Relaxed structures from a DFT study of these cases:
- MoO2Cl2 adsorbed on a full inhibitor layer of acetic acid (bound by AcOH + OH* → C2H3O2* + H2O; 3.4 per nm²) on amorphous SiO2 with 4.1 OH per nm²
- the reaction O-H* + MoO2Cl2 → O-MoO2Cl* + HCl at a full inhibitor layer of acetic acid (bound by AcOH + OH* → C2H3O2* + H2O; 3.4 per nm²), less one molecule per cell, on amorphous SiO2 with 4.1 OH per nm²
- MoO2Cl2 adsorbed on a full inhibitor layer of acetic acid (bound by AcOH + OH* → C2H3O2* + H2O; 3.4 per nm²), less one molecule per cell, on amorphous SiO2 with 4.1 OH per nm²
- the reaction [C2H3O2]* + MoO2Cl2 → Cl* + [C2H3O2]MoO2Cl at a full inhibitor layer of acetic acid (bound by AcOH + OH* → C2H3O2* + H2O; 3.4 per nm²), less one molecule per cell, on amorphous SiO2 with 4.1 OH per nm²
- the reaction [C2H3O2]* + MoO2Cl2 → Cl* + [C2H3O2]MoO2Cl at a full inhibitor layer of acetic acid (bound by AcOH + OH* → C2H3O2* + H2O; 3.4 per nm²) on amorphous SiO2 with 4.1 OH per nm²
- the reaction O-H* + MoO2Cl2 → O-MoO2Cl* + HCl at a full inhibitor layer of acetic acid (bound by AcOH + OH* → C2H3O2* + H2O; 3.4 per nm²) on amorphous SiO2 with 4.1 OH per nm²

They can include metastable forms and reference structures, such as a clean host or a free molecule. Learned potentials proposed many of the starting structures, and made any amorphous part.

A slab (C10Cl2H22MoO67Si29), relaxed in r2SCAN+rVV10 with the first 34 atoms held:
131
Lattice="12.0481 0 0 -0.1842 12.0409 0 0 0 27.5" pbc="T T F"
H 6.495 8.504 6
H 1.397 2.37 6.221
H 5.891 4.253 6.189
H 11.44 11.547 6.235
O 0.269 11.591 6.618
O 0.771 2.226 6.933
O 8.161 3.645 7.092
H 10.633 4.226 7.212
Si 6.606 3.958 7.436
Si 6.571 8.685 7.449
Si 0.771 0.764 7.654
O 7.192 10.182 7.743
H 2.94 4.14 7.884
Si 9.444 3.98 8.027
O 5.941 2.668 8.148
O 7.549 7.546 8.092
O 5.076 8.57 8.086
O 2.237 0.405 8.21
O 6.488 5.182 8.481
O 9.145 0.083 8.704
O 11.695 0.874 8.784
O 9.067 5.368 8.81
O 3.884 10.753 8.875
O 9.703 2.679 8.951
Si 7.654 6.183 8.968
Si 7.948 10.878 9
Si 3.326 0.06 9.347
Si 10.2 1.178 9.301
Si 4.285 9.267 9.312
O 8.806 9.659 9.647
O 2.968 8.441 9.835
O 6.863 11.426 10.101
O 5.329 9.28 10.562
O 2.308 11.819 10.685
Si 2.991 4.305 9.332
O 2.985 5.896 9.502
O 4.472 1.165 9.662
Si 5.35 2.525 9.66
O 4.36 3.748 9.984
O 1.774 3.593 10.135
O 7.309 6.465 10.519
Si 2.83 7.036 10.607
O 6.521 2.667 10.789
O 10.323 1.072 10.901
Si 9.209 9.485 11.212
O 1.401 6.804 11.343
O 10.702 10 11.452
O 11.731 3.245 11.579
O 4.119 7.061 11.611
O 9.051 3.189 11.733
Si 1.3 3.321 11.664
O 9.01 7.974 11.74
Si 7.117 11.492 11.715
Si 10.442 2.328 11.92
Si 4.97 8.424 11.93
Si 7.605 2.475 11.974
Si 7.67 7.091 11.956
Si 1.995 0.319 12.117
O 7.901 0.896 12.06
O 8.21 10.389 12.091
O 1.996 1.948 12.21
O 0.293 11.883 12.263
O 6.407 7.962 12.524
O 1.72 4.579 12.626
Si 11.448 10.638 12.733
Si 1.197 6.113 12.815
O 5.903 11.266 12.766
O 4.007 9.288 12.897
O 7.975 5.928 13.028
O 0.344 9.422 13.234
O 2.709 11.64 13.256
O 10.614 1.847 13.428
O 11.733 6.074 13.445
O 7.133 2.872 13.483
O 1.94 7.222 13.759
O 10.408 11.253 13.817
H 5.28 6.228 13.923
Si 3.355 10.326 13.963
H 9.829 3.856 14.123
H 5.585 4.521 14.152
Si 1.156 8.545 14.324
Si 5.923 11.378 14.41
Si 8.539 5.696 14.523
Si 10.386 0.65 14.579
C 5.208 5.416 14.647
O 9.194 4.232 14.74
O 6.235 0.877 14.825
O 8.812 1.091 14.824
Si 7.451 1.93 14.79
H 4.171 5.286 14.946
Si 11.261 6.602 14.928
O 9.668 6.82 14.867
O 2.282 9.543 14.899
O 4.508 10.843 14.948
O 7.111 10.387 14.978
O 0.027 0.986 15.08
O 0.021 7.957 15.329
O 1.573 4.919 15.592
H 2.449 0.96 15.651
O 7.384 5.863 15.652
C 6.032 5.742 15.847
H 2.286 2.697 16.016
C 0.473 1.648 16.069
H 8.853 8.933 16.102
O 7.202 2.856 16.154
O 11.554 5.554 16.166
C 1.941 1.691 16.273
C 7.228 10.295 16.35
C 0.762 5.128 16.465
H 7.37 8.234 16.748
Cl 10.111 11.684 16.655
O 11.746 2.284 16.842
C 8.021 9.112 16.778
O 5.603 5.92 16.952
O 6.683 11.09 17.068
O 9.094 2.413 17.215
C 7.967 2.889 17.24
H 2.155 1.524 17.329
H 8.365 9.257 17.797
C 1.005 5.009 17.926
H 1.89 4.409 18.115
H 6.932 4.498 18.146
H 1.18 6.019 18.309
C 7.34 3.524 18.421
H 0.134 4.61 18.441
Mo 10.725 1.58 18.529
H 6.498 2.903 18.736
O 0.022 0.72 19.057
H 8.06 3.608 19.229
O 10.801 3.048 19.349
Cl 9.04 0.52 19.644

A slab (C8ClH19O63Si29), relaxed in r2SCAN+rVV10 with the first 34 atoms held:
120
Lattice="12.0481 0 0 -0.1842 12.0409 0 0 0 27.5" pbc="T T F"
H 6.495 8.504 6
H 1.397 2.37 6.221
H 5.891 4.253 6.189
H 11.44 11.547 6.235
O 0.269 11.591 6.618
O 0.771 2.226 6.933
O 8.161 3.645 7.092
H 10.633 4.226 7.212
Si 6.606 3.958 7.436
Si 6.571 8.685 7.449
Si 0.771 0.764 7.654
O 7.192 10.182 7.743
H 2.94 4.14 7.884
Si 9.444 3.98 8.027
O 5.941 2.668 8.148
O 7.549 7.546 8.092
O 5.076 8.57 8.086
O 2.237 0.405 8.21
O 6.488 5.182 8.481
O 9.145 0.083 8.704
O 11.695 0.874 8.784
O 9.067 5.368 8.81
O 3.884 10.753 8.875
O 9.703 2.679 8.951
Si 7.654 6.183 8.968
Si 7.948 10.878 9
Si 3.326 0.06 9.347
Si 10.2 1.178 9.301
Si 4.285 9.267 9.312
O 8.806 9.659 9.647
O 2.968 8.441 9.835
O 6.863 11.426 10.101
O 5.329 9.28 10.562
O 2.308 11.819 10.685
Si 3.006 4.3 9.329
O 3.002 5.894 9.478
O 4.47 1.165 9.661
Si 5.354 2.519 9.659
O 4.376 3.75 9.987
O 1.797 3.578 10.133
O 7.307 6.462 10.518
Si 2.843 7.026 10.589
O 6.534 2.636 10.776
O 10.343 1.105 10.905
Si 9.203 9.474 11.213
O 1.414 6.787 11.316
O 10.692 10.003 11.473
O 11.743 3.291 11.56
O 4.135 7.042 11.589
O 9.043 3.183 11.747
Si 1.315 3.319 11.661
O 9.01 7.964 11.737
Si 7.113 11.484 11.712
Si 10.46 2.383 11.909
Si 4.973 8.408 11.922
Si 7.604 2.459 11.973
Si 7.667 7.081 11.96
Si 2.004 0.295 12.132
O 7.918 0.878 12.074
O 8.197 10.373 12.089
O 1.966 1.925 12.208
O 0.317 11.824 12.35
O 6.41 7.963 12.523
O 1.759 4.572 12.614
O 5.884 11.261 12.746
Si 1.223 6.104 12.793
Si 11.418 10.607 12.781
O 3.997 9.26 12.888
O 7.966 5.923 13.033
O 0.234 9.369 13.345
O 2.749 11.622 13.253
O 10.73 1.834 13.397
O 11.758 6.074 13.398
O 7.083 2.85 13.464
O 1.964 7.228 13.721
O 10.336 11.253 13.833
Si 3.359 10.293 13.964
H 5.591 4.733 14.124
H 5.155 6.425 14.268
Si 10.27 0.707 14.439
Si 1.151 8.493 14.358
Si 5.91 11.364 14.388
Si 8.544 5.722 14.528
O 9.198 4.253 14.618
O 6.168 0.861 14.815
O 8.744 1.067 14.834
Si 7.368 1.93 14.784
C 5.204 5.483 14.818
O 9.7 6.835 14.839
Si 11.278 6.527 14.896
O 2.269 9.525 14.893
O 7.173 10.451 14.922
O 4.538 10.757 14.952
H 4.212 5.204 15.163
O 0.082 7.829 15.391
H 9.408 3.925 15.523
O 1.557 4.932 15.544
O 7.415 6.001 15.671
H 9.434 9.543 15.716
C 6.128 5.637 15.981
Cl 11.411 0.826 16.112
O 7.182 2.821 16.141
O 11.467 5.358 16.051
C 7.605 10.508 16.221
C 0.619 4.768 16.286
H 8.236 8.505 16.458
C 8.672 9.507 16.494
O 7.142 11.291 17.009
O 9.168 3.255 17.085
O 5.828 5.51 17.134
C 7.992 2.995 17.215
C 0.61 3.957 17.535
H 9.105 9.683 17.474
H 1.501 3.338 17.585
H 11.75 3.359 17.588
H 0.591 4.643 18.385
C 7.268 2.872 18.503
H 6.475 3.622 18.519
H 6.799 1.887 18.553
H 7.95 3.021 19.334

A molecule (C2ClH3MoO4), relaxed in r2SCAN+rVV10:
11
C2ClH3MoO4
C -1.133 0.593 -1.07
C -0.462 -0.741 -1.13
O 0.394 -0.963 -0.063
O -0.594 -1.582 -1.961
H -1.717 0.668 -0.15
H -1.78 0.719 -1.933
H -0.382 1.385 -1.044
Mo 1.154 -0.147 1.443
O -0.037 0.096 2.604
O 1.73 1.372 1.009
Cl 2.826 -1.4 2.294

A slab (C8Cl2H20MoO66Si29), relaxed in r2SCAN+rVV10 with the first 34 atoms held:
126
Lattice="12.0481 0 0 -0.1842 12.0409 0 0 0 25" pbc="T T F"
H 6.495 8.504 6
H 1.397 2.37 6.221
H 5.891 4.253 6.189
H 11.44 11.547 6.236
O 0.269 11.591 6.618
O 0.771 2.226 6.933
O 8.161 3.645 7.092
H 10.633 4.226 7.212
Si 6.606 3.958 7.436
Si 6.571 8.685 7.449
Si 0.771 0.764 7.654
O 7.192 10.182 7.744
H 2.94 4.14 7.884
Si 9.444 3.98 8.027
O 5.941 2.668 8.148
O 7.549 7.546 8.092
O 5.076 8.57 8.086
O 2.237 0.405 8.21
O 6.488 5.182 8.481
O 9.145 0.083 8.704
O 11.695 0.874 8.784
O 9.067 5.368 8.81
O 3.884 10.753 8.875
O 9.703 2.679 8.951
Si 7.654 6.183 8.968
Si 7.948 10.878 9.001
Si 3.326 0.06 9.347
Si 10.2 1.178 9.301
Si 4.285 9.267 9.312
O 8.806 9.659 9.647
O 2.968 8.441 9.835
O 6.863 11.426 10.101
O 5.329 9.28 10.562
O 2.308 11.819 10.685
Si 2.997 4.301 9.327
O 2.995 5.896 9.465
O 4.47 1.166 9.663
Si 5.347 2.526 9.652
O 4.367 3.752 9.985
O 1.792 3.581 10.136
O 7.319 6.461 10.521
Si 2.844 7.023 10.583
O 6.542 2.671 10.745
O 10.34 1.109 10.908
Si 9.205 9.49 11.22
O 1.416 6.778 11.312
O 10.685 10.027 11.509
O 11.748 3.286 11.571
O 4.142 7.03 11.576
Si 1.321 3.314 11.668
O 9.013 7.978 11.743
Si 7.106 11.494 11.711
O 9.047 3.19 11.761
Si 10.462 2.382 11.919
Si 4.98 8.395 11.916
O 7.888 0.903 12.047
Si 7.594 2.485 11.951
Si 7.678 7.083 11.96
Si 2.015 0.287 12.138
O 8.2 10.394 12.095
O 1.979 1.919 12.207
O 0.332 11.816 12.378
O 6.417 7.957 12.52
O 1.767 4.567 12.622
Si 1.225 6.101 12.79
Si 11.419 10.615 12.825
O 5.887 11.262 12.753
O 4.013 9.235 12.893
O 7.977 5.926 13.037
O 2.777 11.594 13.23
O 10.735 1.839 13.41
O 7.021 2.892 13.422
O 11.759 6.048 13.396
O 0.208 9.357 13.385
O 1.954 7.229 13.716
O 10.37 11.284 13.895
Si 3.369 10.269 13.96
H 5.576 4.892 14.053
Si 10.202 0.733 14.444
H 5.074 6.536 14.396
Si 1.141 8.485 14.386
Si 5.888 11.39 14.391
Si 8.539 5.717 14.535
O 9.167 4.229 14.613
O 8.642 1.071 14.696
Si 7.29 1.95 14.723
O 6.073 0.902 14.786
C 5.18 5.542 14.835
Si 11.29 6.487 14.9
O 9.711 6.801 14.862
O 2.285 9.504 14.89
O 7.16 10.522 14.975
O 4.539 10.739 14.957
H 4.209 5.189 15.173
O 0.1 7.771 15.413
H 9.457 3.909 15.484
O 1.598 4.979 15.607
Cl 1.807 1.376 15.662
O 7.411 5.989 15.679
H 9.469 9.605 15.765
O 10.895 0.907 15.921
O 11.473 5.298 16.042
C 6.123 5.623 15.991
O 7.171 2.818 16.114
C 7.685 10.656 16.232
C 0.659 4.813 16.345
O 0.01 10.582 16.284
H 10.388 1.519 16.489
H 8.208 8.613 16.468
C 8.686 9.593 16.525
O 9.206 2.852 17.045
O 7.359 11.551 16.97
O 5.837 5.449 17.14
Mo 0.602 11.945 17.072
C 7.994 2.808 17.178
H 9.115 9.747 17.51
H 11.892 3.423 17.74
C 0.681 4.117 17.662
H 1.631 3.612 17.804
O 1.932 11.39 17.924
H 0.541 4.866 18.445
H 6.69 1.848 18.508
C 7.27 2.773 18.469
H 6.566 3.606 18.494
Cl 11.519 0.599 18.806
H 7.968 2.824 19.298

A slab (C8Cl2H20MoO66Si29), relaxed in r2SCAN+rVV10 with the first 34 atoms held:
126
Lattice="12.0481 0 0 -0.1842 12.0409 0 0 0 25" pbc="T T F"
H 6.495 8.504 6
H 1.397 2.37 6.221
H 5.891 4.253 6.189
H 11.44 11.547 6.236
O 0.269 11.591 6.618
O 0.771 2.226 6.933
O 8.161 3.645 7.092
H 10.633 4.226 7.212
Si 6.606 3.958 7.436
Si 6.571 8.685 7.449
Si 0.771 0.764 7.654
O 7.192 10.182 7.744
H 2.94 4.14 7.884
Si 9.444 3.98 8.027
O 5.941 2.668 8.148
O 7.549 7.546 8.092
O 5.076 8.57 8.086
O 2.237 0.405 8.21
O 6.488 5.182 8.481
O 9.145 0.083 8.704
O 11.695 0.874 8.784
O 9.067 5.368 8.81
O 3.884 10.753 8.875
O 9.703 2.679 8.951
Si 7.654 6.183 8.968
Si 7.948 10.878 9.001
Si 3.326 0.06 9.347
Si 10.2 1.178 9.301
Si 4.285 9.267 9.312
O 8.806 9.659 9.647
O 2.968 8.441 9.835
O 6.863 11.426 10.101
O 5.329 9.28 10.562
O 2.308 11.819 10.685
Si 2.999 4.3 9.328
O 2.996 5.894 9.467
O 4.47 1.167 9.663
Si 5.35 2.525 9.655
O 4.369 3.752 9.986
O 1.794 3.581 10.142
O 7.311 6.466 10.514
Si 2.846 7.024 10.582
O 6.539 2.674 10.756
O 10.341 1.106 10.908
Si 9.202 9.496 11.22
O 1.412 6.78 11.305
O 10.684 10.028 11.508
O 11.749 3.28 11.576
O 4.139 7.032 11.58
Si 1.321 3.309 11.671
O 9.016 7.981 11.738
Si 7.1 11.499 11.712
O 9.05 3.189 11.763
Si 10.461 2.376 11.921
Si 7.681 7.088 11.946
Si 4.981 8.397 11.922
O 7.891 0.905 12.046
Si 7.595 2.487 11.961
Si 2.015 0.282 12.14
O 8.193 10.395 12.094
O 1.98 1.916 12.212
O 0.33 11.814 12.376
O 6.418 7.947 12.518
O 1.757 4.568 12.627
O 5.875 11.281 12.749
Si 1.214 6.103 12.778
Si 11.417 10.614 12.824
O 4.014 9.237 12.897
O 7.996 5.913 12.999
O 2.768 11.584 13.233
O 10.729 1.838 13.417
O 7.042 2.901 13.437
O 11.745 6.05 13.384
O 0.199 9.351 13.39
O 1.941 7.221 13.717
H 5.353 5.284 13.778
O 10.367 11.281 13.892
Si 3.372 10.266 13.971
Si 10.194 0.724 14.447
Si 1.136 8.484 14.39
Si 5.883 11.402 14.392
Si 8.523 5.704 14.506
O 9.158 4.219 14.643
O 8.637 1.061 14.698
Si 7.298 1.955 14.742
H 4.059 6.092 14.712
O 6.073 0.917 14.792
C 5.024 5.597 14.772
Si 11.28 6.489 14.887
O 9.695 6.779 14.87
O 2.281 9.498 14.895
O 7.167 10.532 14.935
O 4.531 10.764 14.961
H 9.785 4.084 15.365
H 4.945 4.689 15.374
C 6.039 6.509 15.373
O 0.094 7.757 15.416
O 7.282 5.909 15.536
Cl 1.779 1.333 15.681
O 1.593 4.982 15.666
O 5.861 7.629 15.749
H 9.425 9.558 15.74
O 10.871 0.904 15.931
O 11.443 5.261 16.002
O 7.16 2.832 16.131
C 7.638 10.609 16.218
O -0.046 10.55 16.276
C 0.626 4.782 16.353
H 8.139 8.581 16.436
H 10.303 1.473 16.496
C 8.642 9.548 16.5
O 7.259 11.458 16.983
O 9.181 2.718 17.12
Mo 0.534 11.911 17.077
C 8.003 3.02 17.151
H 9.069 9.693 17.488
H 11.811 3.342 17.668
C 0.588 4.054 17.651
H 1.537 3.557 17.83
O 1.851 11.347 17.944
H 6.95 4.642 17.997
C 7.338 3.673 18.314
H 0.392 4.779 18.444
H 6.487 3.067 18.626
Cl 11.442 0.542 18.814
H 8.042 3.795 19.131

A slab (C8Cl2H20MoO66Si29), relaxed in r2SCAN+rVV10 with the first 34 atoms held:
126
Lattice="12.0481 0 0 -0.1842 12.0409 0 0 0 25" pbc="T T F"
H 6.495 8.504 6
H 1.397 2.37 6.221
H 5.891 4.253 6.189
H 11.44 11.547 6.236
O 0.269 11.591 6.618
O 0.771 2.226 6.933
O 8.161 3.645 7.092
H 10.633 4.226 7.212
Si 6.606 3.958 7.436
Si 6.571 8.685 7.449
Si 0.771 0.764 7.654
O 7.192 10.182 7.744
H 2.94 4.14 7.884
Si 9.444 3.98 8.027
O 5.941 2.668 8.148
O 7.549 7.546 8.092
O 5.076 8.57 8.086
O 2.237 0.405 8.21
O 6.488 5.182 8.481
O 9.145 0.083 8.704
O 11.695 0.874 8.784
O 9.067 5.368 8.81
O 3.884 10.753 8.875
O 9.703 2.679 8.951
Si 7.654 6.183 8.968
Si 7.948 10.878 9.001
Si 3.326 0.06 9.347
Si 10.2 1.178 9.301
Si 4.285 9.267 9.312
O 8.806 9.659 9.647
O 2.968 8.441 9.835
O 6.863 11.426 10.101
O 5.329 9.28 10.562
O 2.308 11.819 10.685
Si 2.996 4.303 9.328
O 2.988 5.898 9.466
O 4.47 1.167 9.664
Si 5.348 2.528 9.655
O 4.366 3.753 9.984
O 1.791 3.585 10.144
O 7.31 6.47 10.512
Si 2.845 7.024 10.586
O 6.535 2.675 10.759
O 10.335 1.105 10.908
Si 9.211 9.497 11.217
O 1.416 6.779 11.319
O 10.696 10.028 11.503
O 11.745 3.277 11.571
O 4.146 7.028 11.573
Si 1.318 3.312 11.674
O 9.021 7.985 11.733
Si 7.108 11.497 11.711
O 9.045 3.191 11.769
Si 10.456 2.377 11.919
Si 7.688 7.085 11.946
Si 4.988 8.388 11.919
Si 7.588 2.492 11.967
Si 2.02 0.286 12.14
O 7.881 0.908 12.055
O 8.211 10.404 12.094
O 1.982 1.919 12.213
O 0.336 11.817 12.383
O 6.428 7.95 12.519
O 1.747 4.565 12.638
Si 1.216 6.102 12.796
Si 11.424 10.612 12.822
O 5.889 11.256 12.754
O 4.016 9.232 12.892
O 8.042 5.907 12.981
O 2.781 11.592 13.233
O 10.725 1.839 13.415
O 7.036 2.896 13.446
O 11.748 6.05 13.41
O 0.209 9.353 13.39
O 1.947 7.222 13.729
O 10.37 11.278 13.89
Si 3.373 10.264 13.96
Si 10.201 0.723 14.444
Si 1.14 8.482 14.395
Si 5.889 11.391 14.39
Si 8.519 5.757 14.507
O 8.642 1.052 14.714
Si 7.298 1.951 14.746
O 9.08 4.259 14.723
O 6.077 0.902 14.785
Si 11.277 6.499 14.911
O 9.695 6.824 14.871
O 2.289 9.499 14.895
O 7.169 10.522 14.972
O 4.544 10.733 14.959
O 7.159 6.15 15.374
O 0.096 7.773 15.427
H 9.458 4.059 15.593
Cl 1.812 1.333 15.72
O 1.574 4.99 15.731
H 9.552 9.804 15.829
O 10.902 0.888 15.921
O 11.423 5.296 16.044
O 7.176 2.77 16.171
C 7.647 10.648 16.243
O -0.006 10.546 16.284
C 0.592 4.801 16.403
H 8.359 8.65 16.366
H 10.377 1.488 16.49
C 8.727 9.663 16.531
H 4.959 5.73 16.744
C 7.064 5.968 16.708
H 5.496 7.381 16.957
O 7.225 11.482 17.006
O 9.221 2.686 17.094
Mo 0.54 11.915 17.095
C 8.011 2.713 17.226
C 5.718 6.348 17.229
O 7.987 5.536 17.36
H 9.079 9.782 17.551
H 11.73 3.375 17.703
C 0.527 4.064 17.697
H 1.462 3.544 17.883
O 1.838 11.365 18.002
H 5.68 6.224 18.307
C 7.301 2.668 18.528
H 6.468 3.368 18.529
H 0.339 4.788 18.493
H 6.89 1.659 18.63
Cl 11.396 0.522 18.806
H 7.989 2.874 19.341

A slab (C8H20O64Si29), relaxed in r2SCAN+rVV10 with the first 34 atoms held:
121
Lattice="12.0481 0 0 -0.1842 12.0409 0 0 0 27.5" pbc="T T F"
H 6.495 8.504 6
H 1.397 2.37 6.221
H 5.891 4.253 6.189
H 11.44 11.547 6.235
O 0.269 11.591 6.618
O 0.771 2.226 6.933
O 8.161 3.645 7.092
H 10.633 4.226 7.212
Si 6.606 3.958 7.436
Si 6.571 8.685 7.449
Si 0.771 0.764 7.654
O 7.192 10.182 7.743
H 2.94 4.14 7.884
Si 9.444 3.98 8.027
O 5.941 2.668 8.148
O 7.549 7.546 8.092
O 5.076 8.57 8.086
O 2.237 0.405 8.21
O 6.488 5.182 8.481
O 9.145 0.083 8.704
O 11.695 0.874 8.784
O 9.067 5.368 8.81
O 3.884 10.753 8.875
O 9.703 2.679 8.951
Si 7.654 6.183 8.968
Si 7.948 10.878 9
Si 3.326 0.06 9.347
Si 10.2 1.178 9.301
Si 4.285 9.267 9.312
O 8.806 9.659 9.647
O 2.968 8.441 9.835
O 6.863 11.426 10.101
O 5.329 9.28 10.562
O 2.308 11.819 10.685
Si 2.996 4.3 9.328
O 2.99 5.894 9.474
O 4.471 1.166 9.664
Si 5.35 2.526 9.657
O 4.366 3.751 9.983
O 1.788 3.581 10.136
O 7.31 6.469 10.514
Si 2.842 7.026 10.588
O 6.533 2.669 10.768
O 10.333 1.099 10.906
Si 9.209 9.492 11.213
O 1.41 6.787 11.316
O 10.698 10.017 11.479
O 11.738 3.273 11.569
O 4.136 7.037 11.583
Si 1.309 3.313 11.665
O 9.017 7.982 11.734
Si 7.11 11.493 11.711
O 9.045 3.183 11.767
Si 10.455 2.365 11.926
Si 7.683 7.086 11.949
Si 4.981 8.396 11.923
Si 7.592 2.483 11.973
Si 2.013 0.294 12.134
O 7.887 0.899 12.056
O 8.208 10.396 12.092
O 1.975 1.924 12.21
O 0.33 11.821 12.356
O 6.42 7.95 12.521
O 1.741 4.569 12.621
Si 1.216 6.104 12.79
Si 11.425 10.611 12.793
O 5.89 11.257 12.756
O 4.006 9.251 12.889
O 8.045 5.915 12.989
O 2.761 11.616 13.252
O 10.726 1.82 13.412
O 11.751 6.073 13.411
O 0.231 9.358 13.351
O 7.058 2.876 13.461
O 1.958 7.222 13.721
O 10.375 11.25 13.867
Si 3.363 10.282 13.96
Si 1.15 8.488 14.361
Si 5.895 11.383 14.392
Si 10.248 0.699 14.469
Si 8.539 5.745 14.508
O 8.678 1.024 14.737
O 9.122 4.255 14.694
O 6.112 0.887 14.809
Si 7.342 1.928 14.755
Si 11.287 6.52 14.913
O 9.702 6.825 14.886
O 2.272 9.517 14.893
O 7.162 10.491 14.963
O 4.536 10.746 14.958
O 7.178 6.112 15.386
O 0.092 7.818 15.409
H 9.461 3.999 15.568
O 1.59 4.977 15.591
H 9.551 9.805 15.778
O 11.036 0.787 15.876
O 11.47 5.317 16.041
O 7.231 2.762 16.176
C 7.636 10.594 16.235
C 0.628 4.739 16.278
H 8.396 8.611 16.311
H 10.623 1.396 16.501
C 8.744 9.63 16.491
C 7.092 5.947 16.721
H 4.989 5.685 16.767
H 5.509 7.344 16.963
O 7.19 11.387 17.026
O 9.298 2.74 17.05
C 8.094 2.717 17.21
C 5.743 6.316 17.243
H 11.775 3.18 17.411
O 8.021 5.538 17.378
H 1.515 3.261 17.521
C 0.595 3.834 17.461
H 9.106 9.736 17.509
H 5.712 6.202 18.322
H 0.474 4.442 18.36
C 7.413 2.621 18.527
H 7.048 1.594 18.625
H 6.552 3.285 18.555
H 8.108 2.849 19.329

A slab (C8H20O64Si29), relaxed in r2SCAN+rVV10 with the first 34 atoms held:
121
Lattice="12.0481 0 0 -0.1842 12.0409 0 0 0 27.5" pbc="T T F"
H 6.495 8.504 6
H 1.397 2.37 6.221
H 5.891 4.253 6.189
H 11.44 11.547 6.235
O 0.269 11.591 6.618
O 0.771 2.226 6.933
O 8.161 3.645 7.092
H 10.633 4.226 7.212
Si 6.606 3.958 7.436
Si 6.571 8.685 7.449
Si 0.771 0.764 7.654
O 7.192 10.182 7.743
H 2.94 4.14 7.884
Si 9.444 3.98 8.027
O 5.941 2.668 8.148
O 7.549 7.546 8.092
O 5.076 8.57 8.086
O 2.237 0.405 8.21
O 6.488 5.182 8.481
O 9.145 0.083 8.704
O 11.695 0.874 8.784
O 9.067 5.368 8.81
O 3.884 10.753 8.875
O 9.703 2.679 8.951
Si 7.654 6.183 8.968
Si 7.948 10.878 9
Si 3.326 0.06 9.347
Si 10.2 1.178 9.301
Si 4.285 9.267 9.312
O 8.806 9.659 9.647
O 2.968 8.441 9.835
O 6.863 11.426 10.101
O 5.329 9.28 10.562
O 2.308 11.819 10.685
Si 2.998 4.298 9.327
O 2.997 5.892 9.475
O 4.471 1.164 9.663
Si 5.35 2.524 9.656
O 4.367 3.749 9.986
O 1.788 3.575 10.129
O 7.313 6.461 10.522
Si 2.842 7.025 10.586
O 6.536 2.664 10.762
O 10.338 1.1 10.905
Si 9.203 9.484 11.216
O 1.412 6.786 11.311
O 10.69 10.008 11.486
O 11.741 3.279 11.569
O 4.134 7.041 11.587
Si 1.312 3.313 11.659
O 9.007 7.974 11.743
Si 7.108 11.489 11.711
O 9.048 3.181 11.757
Si 10.46 2.366 11.924
Si 4.971 8.407 11.921
Si 7.6 2.474 11.96
Si 7.668 7.086 11.962
Si 2.007 0.293 12.133
O 7.895 0.893 12.052
O 8.2 10.386 12.094
O 1.972 1.923 12.208
O 0.325 11.816 12.348
O 6.408 7.963 12.523
O 1.76 4.569 12.608
Si 1.227 6.101 12.785
Si 11.424 10.606 12.796
O 5.886 11.263 12.754
O 3.998 9.257 12.889
O 7.968 5.936 13.045
O 0.236 9.353 13.345
O 2.753 11.62 13.255
O 10.736 1.814 13.406
O 7.053 2.868 13.445
O 11.761 6.068 13.394
O 1.969 7.222 13.713
O 10.381 11.247 13.876
Si 3.356 10.289 13.965
H 5.604 4.799 14.078
H 5.183 6.487 14.294
Si 1.155 8.484 14.357
Si 5.894 11.381 14.393
Si 10.254 0.699 14.469
Si 8.558 5.706 14.528
O 9.217 4.233 14.568
O 8.685 1.031 14.729
Si 7.343 1.922 14.743
O 6.113 0.887 14.809
C 5.221 5.521 14.801
Si 11.296 6.508 14.898
O 9.714 6.806 14.871
O 2.269 9.517 14.894
O 7.153 10.481 14.956
O 4.532 10.753 14.957
H 4.223 5.24 15.129
H 9.516 3.889 15.428
O 0.097 7.807 15.397
O 1.597 4.954 15.499
O 7.441 5.934 15.695
H 9.447 9.572 15.721
O 11.036 0.805 15.877
O 11.499 5.31 16.03
C 6.133 5.624 15.978
O 7.232 2.805 16.129
C 0.664 4.732 16.231
C 7.65 10.584 16.226
H 8.219 8.555 16.445
H 10.625 1.417 16.5
C 8.681 9.544 16.497
O 9.301 2.905 16.984
O 7.272 11.431 16.994
O 5.808 5.504 17.125
C 8.095 2.874 17.158
H 11.876 3.172 17.407
C 0.681 3.847 17.43
H 1.616 3.298 17.474
H 9.119 9.701 17.478
H 0.568 4.467 18.322
C 7.418 2.946 18.475
H 6.757 3.816 18.471
H 6.793 2.06 18.596
H 8.15 3.016 19.273
